Relaxed structures from a DFT study of Ru(PF3)2 adsorbed on Al-terminated RuAl(100)

They can include metastable forms and reference structures, such as a clean host or a free molecule. Learned potentials proposed many of the starting structures, and made any amorphous part.

A slab (Al48F6P2Ru37), relaxed in rev-vdW-DF2 with the first 48 atoms held:
93
Lattice="10.7907 0 0 -4.1503 9.9606 0 0 0 27.5" pbc="T T F"
Al 0 0 6
Al 4.15 0.83 6
Al 8.3 1.66 6
Al 1.66 2.49 6
Al 5.81 3.32 6
Al -0.83 4.15 6
Al 3.32 4.98 6
Al 7.471 5.81 6
Al 0.83 6.64 6
Al 4.98 7.471 6
Al -1.66 8.3 6
Al 2.49 9.131 6
Ru 2.075 0.415 7.496
Ru 6.225 1.245 7.496
Ru -0.415 2.075 7.496
Ru 3.735 2.905 7.496
Ru 7.886 3.735 7.496
Ru 1.245 4.565 7.496
Ru 5.395 5.395 7.496
Ru -1.245 6.225 7.496
Ru 2.905 7.056 7.496
Ru 7.055 7.886 7.496
Ru 0.415 8.716 7.496
Ru 4.565 9.546 7.496
Al 0 0 8.993
Al 4.15 0.83 8.993
Al 8.3 1.66 8.993
Al 1.66 2.49 8.993
Al 5.81 3.32 8.993
Al -0.83 4.15 8.993
Al 3.32 4.98 8.993
Al 7.471 5.81 8.993
Al 0.83 6.64 8.993
Al 4.98 7.471 8.993
Al -1.66 8.3 8.993
Al 2.49 9.131 8.993
Ru 2.075 0.415 10.489
Ru 6.225 1.245 10.489
Ru -0.415 2.075 10.489
Ru 3.735 2.905 10.489
Ru 7.886 3.735 10.489
Ru 1.245 4.565 10.489
Ru 5.395 5.395 10.489
Ru -1.245 6.225 10.489
Ru 2.905 7.056 10.489
Ru 7.055 7.886 10.489
Ru 0.415 8.716 10.489
Ru 4.565 9.546 10.489
Al 4.145 0.839 11.976
Al 8.305 1.658 11.976
Al 1.658 2.5 11.979
Al 5.808 3.325 11.974
Al -0.828 4.145 11.974
Al 3.322 4.97 11.979
Al 7.466 5.813 11.976
Al 0.836 6.631 11.976
Al 4.993 7.476 11.982
Al -1.673 8.301 11.977
Al 2.503 9.13 11.977
Al 6.628 9.956 11.982
Ru 0.415 8.716 13.421
Ru 2.077 0.421 13.505
Ru 6.215 1.243 13.497
Ru -0.419 2.076 13.542
Ru 7.886 3.735 13.542
Ru 5.4 5.395 13.542
Ru -1.235 6.227 13.497
Ru 2.903 7.05 13.505
Ru 3.738 2.888 13.552
Ru 1.243 4.582 13.552
Ru 7.081 7.893 13.565
Ru 4.54 9.538 13.565
Al 8.28 1.65 14.804
Al 1.662 2.484 14.802
Al 5.81 3.3 14.802
Al -0.83 4.17 14.802
Al 3.318 4.986 14.802
Al 7.491 5.821 14.805
Al 4.98 7.472 14.807
Al -4.15 9.959 14.807
Al 4.159 0.78 14.918
Al 0.822 6.69 14.918
Al -1.603 8.311 14.888
Al 2.433 9.12 14.888
Ru 0.415 8.715 16.413
F 7.061 0.478 17.825
F -2.081 6.989 17.822
F 3.383 8.096 17.83
P -1.255 8.375 17.792
P 2.085 9.053 17.792
F -2.552 9.332 17.832
F -1.007 8.417 19.36
F 1.838 9.007 19.36

A slab (Al48F6P2Ru37), relaxed in rev-vdW-DF2 with the first 48 atoms held:
93
Lattice="10.7907 0 0 -4.1503 9.9606 0 0 0 27.5" pbc="T T F"
Al 0 0 6
Al 4.15 0.83 6
Al 8.3 1.66 6
Al 1.66 2.49 6
Al 5.81 3.32 6
Al -0.83 4.15 6
Al 3.32 4.98 6
Al 7.471 5.81 6
Al 0.83 6.64 6
Al 4.98 7.471 6
Al -1.66 8.3 6
Al 2.49 9.131 6
Ru 2.075 0.415 7.496
Ru 6.225 1.245 7.496
Ru -0.415 2.075 7.496
Ru 3.735 2.905 7.496
Ru 7.886 3.735 7.496
Ru 1.245 4.565 7.496
Ru 5.395 5.395 7.496
Ru -1.245 6.225 7.496
Ru 2.905 7.056 7.496
Ru 7.055 7.886 7.496
Ru 0.415 8.716 7.496
Ru 4.565 9.546 7.496
Al 0 0 8.993
Al 4.15 0.83 8.993
Al 8.3 1.66 8.993
Al 1.66 2.49 8.993
Al 5.81 3.32 8.993
Al -0.83 4.15 8.993
Al 3.32 4.98 8.993
Al 7.471 5.81 8.993
Al 0.83 6.64 8.993
Al 4.98 7.471 8.993
Al -1.66 8.3 8.993
Al 2.49 9.131 8.993
Ru 2.075 0.415 10.489
Ru 6.225 1.245 10.489
Ru -0.415 2.075 10.489
Ru 3.735 2.905 10.489
Ru 7.886 3.735 10.489
Ru 1.245 4.565 10.489
Ru 5.395 5.395 10.489
Ru -1.245 6.225 10.489
Ru 2.905 7.056 10.489
Ru 7.055 7.886 10.489
Ru 0.415 8.716 10.489
Ru 4.565 9.546 10.489
Al 4.15 0.816 11.982
Al 8.295 1.66 11.974
Al 1.665 2.478 11.977
Al 5.821 3.322 11.978
Al -0.841 4.152 11.976
Al 3.331 4.979 11.976
Al 7.46 5.809 11.979
Al 0.825 6.652 11.977
Al 4.986 7.471 11.974
Al -1.66 8.315 11.982
Al 2.486 9.134 11.976
Al -4.146 9.957 11.976
Ru 1.245 4.565 13.421
Ru 6.228 1.241 13.542
Ru -0.417 2.085 13.497
Ru 3.74 2.909 13.505
Ru -1.25 6.221 13.505
Ru 2.908 7.046 13.497
Ru 7.053 7.889 13.542
Ru 4.565 9.546 13.542
Ru 2.072 0.442 13.565
Ru 7.902 3.74 13.552
Ru 5.379 5.391 13.552
Ru 0.418 8.689 13.565
Al 0.002 0.023 14.805
Al 4.149 0.83 14.807
Al 8.319 1.668 14.802
Al 5.804 3.32 14.802
Al 7.477 5.811 14.802
Al 4.962 7.462 14.802
Al -1.658 8.301 14.807
Al 2.488 9.108 14.805
Al 1.648 2.547 14.887
Al -0.781 4.162 14.919
Al 3.27 4.969 14.917
Al 0.843 6.583 14.887
Ru 1.244 4.565 16.412
F 0.617 1.594 17.821
F 2.959 2.073 17.837
P 1.573 2.895 17.793
P 0.904 6.233 17.793
F -0.479 7.061 17.826
F 1.866 7.528 17.835
F 1.509 3.14 19.361
F 0.948 5.982 19.361

A slab (Al48F6P2Ru37), relaxed in rev-vdW-DF2 with the first 48 atoms held:
93
Lattice="10.7907 0 0 -4.1503 9.9606 0 0 0 27.5" pbc="T T F"
Al 0 0 6
Al 4.15 0.83 6
Al 8.3 1.66 6
Al 1.66 2.49 6
Al 5.81 3.32 6
Al -0.83 4.15 6
Al 3.32 4.98 6
Al 7.471 5.81 6
Al 0.83 6.64 6
Al 4.98 7.471 6
Al -1.66 8.3 6
Al 2.49 9.131 6
Ru 2.075 0.415 7.496
Ru 6.225 1.245 7.496
Ru -0.415 2.075 7.496
Ru 3.735 2.905 7.496
Ru 7.886 3.735 7.496
Ru 1.245 4.565 7.496
Ru 5.395 5.395 7.496
Ru -1.245 6.225 7.496
Ru 2.905 7.056 7.496
Ru 7.055 7.886 7.496
Ru 0.415 8.716 7.496
Ru 4.565 9.546 7.496
Al 0 0 8.993
Al 4.15 0.83 8.993
Al 8.3 1.66 8.993
Al 1.66 2.49 8.993
Al 5.81 3.32 8.993
Al -0.83 4.15 8.993
Al 3.32 4.98 8.993
Al 7.471 5.81 8.993
Al 0.83 6.64 8.993
Al 4.98 7.471 8.993
Al -1.66 8.3 8.993
Al 2.49 9.131 8.993
Ru 2.075 0.415 10.489
Ru 6.225 1.245 10.489
Ru -0.415 2.075 10.489
Ru 3.735 2.905 10.489
Ru 7.886 3.735 10.489
Ru 1.245 4.565 10.489
Ru 5.395 5.395 10.489
Ru -1.245 6.225 10.489
Ru 2.905 7.056 10.489
Ru 7.055 7.886 10.489
Ru 0.415 8.716 10.489
Ru 4.565 9.546 10.489
Al 0.013 0 11.977
Al 4.137 0.825 11.982
Al 8.295 1.67 11.976
Al 1.665 2.488 11.976
Al 5.808 3.33 11.979
Al -0.832 4.155 11.974
Al 3.322 4.975 11.974
Al 7.473 5.8 11.978
Al 0.825 6.643 11.976
Al 4.986 7.461 11.976
Al -1.647 8.306 11.982
Al 2.477 9.131 11.977
Ru 4.565 9.546 13.421
Ru 6.227 1.251 13.505
Ru -0.425 2.073 13.497
Ru 3.731 2.906 13.542
Ru 1.245 4.565 13.542
Ru -1.241 6.225 13.542
Ru 2.915 7.057 13.497
Ru 7.054 7.88 13.505
Ru 2.05 0.408 13.565
Ru 7.888 3.718 13.552
Ru 5.393 5.413 13.552
Ru 0.441 8.723 13.565
Al 4.151 0.829 14.807
Al 1.64 2.48 14.805
Al 5.812 3.314 14.802
Al -0.83 4.13 14.802
Al 3.321 5 14.802
Al 7.469 5.817 14.802
Al 0.85 6.651 14.805
Al -1.66 8.302 14.807
Al 8.308 1.611 14.919
Al 4.972 7.522 14.917
Al 2.547 9.141 14.887
Al 6.583 9.949 14.887
Ru 4.565 9.549 16.413
F 5.746 0.207 17.829
F 0.416 1.325 17.816
F 2.071 7.825 17.825
F -3.259 8.943 17.837
P 2.895 9.212 17.792
P 6.233 9.898 17.791
F 3.142 9.258 19.36
F 5.984 9.863 19.36

A slab (Al48F6P2Ru37), relaxed in rev-vdW-DF2 with the first 48 atoms held:
93
Lattice="10.7907 0 0 -4.1503 9.9606 0 0 0 27.5" pbc="T T F"
Al 0 0 6
Al 4.15 0.83 6
Al 8.3 1.66 6
Al 1.66 2.49 6
Al 5.81 3.32 6
Al -0.83 4.15 6
Al 3.32 4.98 6
Al 7.471 5.81 6
Al 0.83 6.64 6
Al 4.98 7.471 6
Al -1.66 8.3 6
Al 2.49 9.131 6
Ru 2.075 0.415 7.496
Ru 6.225 1.245 7.496
Ru -0.415 2.075 7.496
Ru 3.735 2.905 7.496
Ru 7.886 3.735 7.496
Ru 1.245 4.565 7.496
Ru 5.395 5.395 7.496
Ru -1.245 6.225 7.496
Ru 2.905 7.056 7.496
Ru 7.055 7.886 7.496
Ru 0.415 8.716 7.496
Ru 4.565 9.546 7.496
Al 0 0 8.993
Al 4.15 0.83 8.993
Al 8.3 1.66 8.993
Al 1.66 2.49 8.993
Al 5.81 3.32 8.993
Al -0.83 4.15 8.993
Al 3.32 4.98 8.993
Al 7.471 5.81 8.993
Al 0.83 6.64 8.993
Al 4.98 7.471 8.993
Al -1.66 8.3 8.993
Al 2.49 9.131 8.993
Ru 2.075 0.415 10.489
Ru 6.225 1.245 10.489
Ru -0.415 2.075 10.489
Ru 3.735 2.905 10.489
Ru 7.886 3.735 10.489
Ru 1.245 4.565 10.489
Ru 5.395 5.395 10.489
Ru -1.245 6.225 10.489
Ru 2.905 7.056 10.489
Ru 7.055 7.886 10.489
Ru 0.415 8.716 10.489
Ru 4.565 9.546 10.489
Al 0.013 0 11.977
Al 4.137 0.825 11.982
Al 8.295 1.669 11.976
Al 1.665 2.488 11.976
Al 5.808 3.33 11.979
Al -0.832 4.155 11.974
Al 3.322 4.975 11.974
Al 7.473 5.8 11.979
Al 0.825 6.643 11.976
Al 4.986 7.461 11.976
Al -1.647 8.306 11.982
Al 2.477 9.131 11.977
Ru 4.565 9.546 13.421
Ru 6.227 1.251 13.505
Ru -0.425 2.073 13.497
Ru 3.731 2.906 13.542
Ru 1.245 4.565 13.542
Ru -1.241 6.225 13.542
Ru 2.915 7.057 13.497
Ru 7.054 7.88 13.505
Ru 2.05 0.408 13.565
Ru 7.888 3.718 13.552
Ru 5.393 5.413 13.552
Ru 0.441 8.723 13.565
Al 4.151 0.829 14.807
Al 1.64 2.48 14.805
Al 5.812 3.314 14.802
Al -0.831 4.13 14.802
Al 3.321 5 14.802
Al 7.469 5.817 14.802
Al 0.85 6.651 14.805
Al -1.66 8.302 14.807
Al 8.309 1.61 14.918
Al 4.972 7.521 14.918
Al 2.547 9.141 14.887
Al 6.583 9.95 14.887
Ru 4.565 9.546 16.412
F 5.748 0.213 17.826
F 0.423 1.304 17.827
F 2.066 7.829 17.828
F -3.258 8.921 17.827
P 2.894 9.214 17.792
P 6.236 9.879 17.792
F 3.14 9.264 19.36
F 5.989 9.83 19.36

A slab (Al48F6P2Ru37), relaxed in rev-vdW-DF2 with the first 48 atoms held:
93
Lattice="10.7907 0 0 -4.1503 9.9606 0 0 0 27.5" pbc="T T F"
Al 0 0 6
Al 4.15 0.83 6
Al 8.3 1.66 6
Al 1.66 2.49 6
Al 5.81 3.32 6
Al -0.83 4.15 6
Al 3.32 4.98 6
Al 7.471 5.81 6
Al 0.83 6.64 6
Al 4.98 7.471 6
Al -1.66 8.3 6
Al 2.49 9.131 6
Ru 2.075 0.415 7.496
Ru 6.225 1.245 7.496
Ru -0.415 2.075 7.496
Ru 3.735 2.905 7.496
Ru 7.886 3.735 7.496
Ru 1.245 4.565 7.496
Ru 5.395 5.395 7.496
Ru -1.245 6.225 7.496
Ru 2.905 7.056 7.496
Ru 7.055 7.886 7.496
Ru 0.415 8.716 7.496
Ru 4.565 9.546 7.496
Al 0 0 8.993
Al 4.15 0.83 8.993
Al 8.3 1.66 8.993
Al 1.66 2.49 8.993
Al 5.81 3.32 8.993
Al -0.83 4.15 8.993
Al 3.32 4.98 8.993
Al 7.471 5.81 8.993
Al 0.83 6.64 8.993
Al 4.98 7.471 8.993
Al -1.66 8.3 8.993
Al 2.49 9.131 8.993
Ru 2.075 0.415 10.489
Ru 6.225 1.245 10.489
Ru -0.415 2.075 10.489
Ru 3.735 2.905 10.489
Ru 7.886 3.735 10.489
Ru 1.245 4.565 10.489
Ru 5.395 5.395 10.489
Ru -1.245 6.225 10.489
Ru 2.905 7.056 10.489
Ru 7.055 7.886 10.489
Ru 0.415 8.716 10.489
Ru 4.565 9.546 10.489
Al 0.013 0 11.977
Al 4.137 0.825 11.982
Al 8.295 1.669 11.976
Al 1.665 2.488 11.976
Al 5.808 3.33 11.979
Al -0.832 4.155 11.974
Al 3.322 4.975 11.974
Al 7.473 5.8 11.979
Al 0.825 6.643 11.976
Al 4.986 7.461 11.976
Al -1.647 8.306 11.982
Al 2.477 9.131 11.977
Ru 4.565 9.546 13.421
Ru 6.227 1.251 13.505
Ru -0.425 2.073 13.497
Ru 3.731 2.906 13.542
Ru 1.245 4.565 13.542
Ru -1.241 6.225 13.542
Ru 2.915 7.057 13.497
Ru 7.054 7.88 13.505
Ru 2.05 0.408 13.565
Ru 7.888 3.718 13.552
Ru 5.393 5.413 13.552
Ru 0.441 8.723 13.565
Al 4.151 0.829 14.807
Al 1.64 2.48 14.805
Al 5.812 3.314 14.802
Al -0.831 4.13 14.802
Al 3.321 5 14.802
Al 7.469 5.817 14.802
Al 0.85 6.651 14.805
Al -1.66 8.302 14.807
Al 8.309 1.61 14.918
Al 4.972 7.521 14.918
Al 2.547 9.141 14.887
Al 6.583 9.95 14.887
Ru 4.565 9.545 16.413
F 5.748 0.215 17.825
F 0.426 1.296 17.831
F 2.064 7.831 17.828
F -3.258 8.912 17.823
P 2.893 9.215 17.792
P 6.237 9.873 17.792
F 3.14 9.266 19.36
F 5.992 9.819 19.36
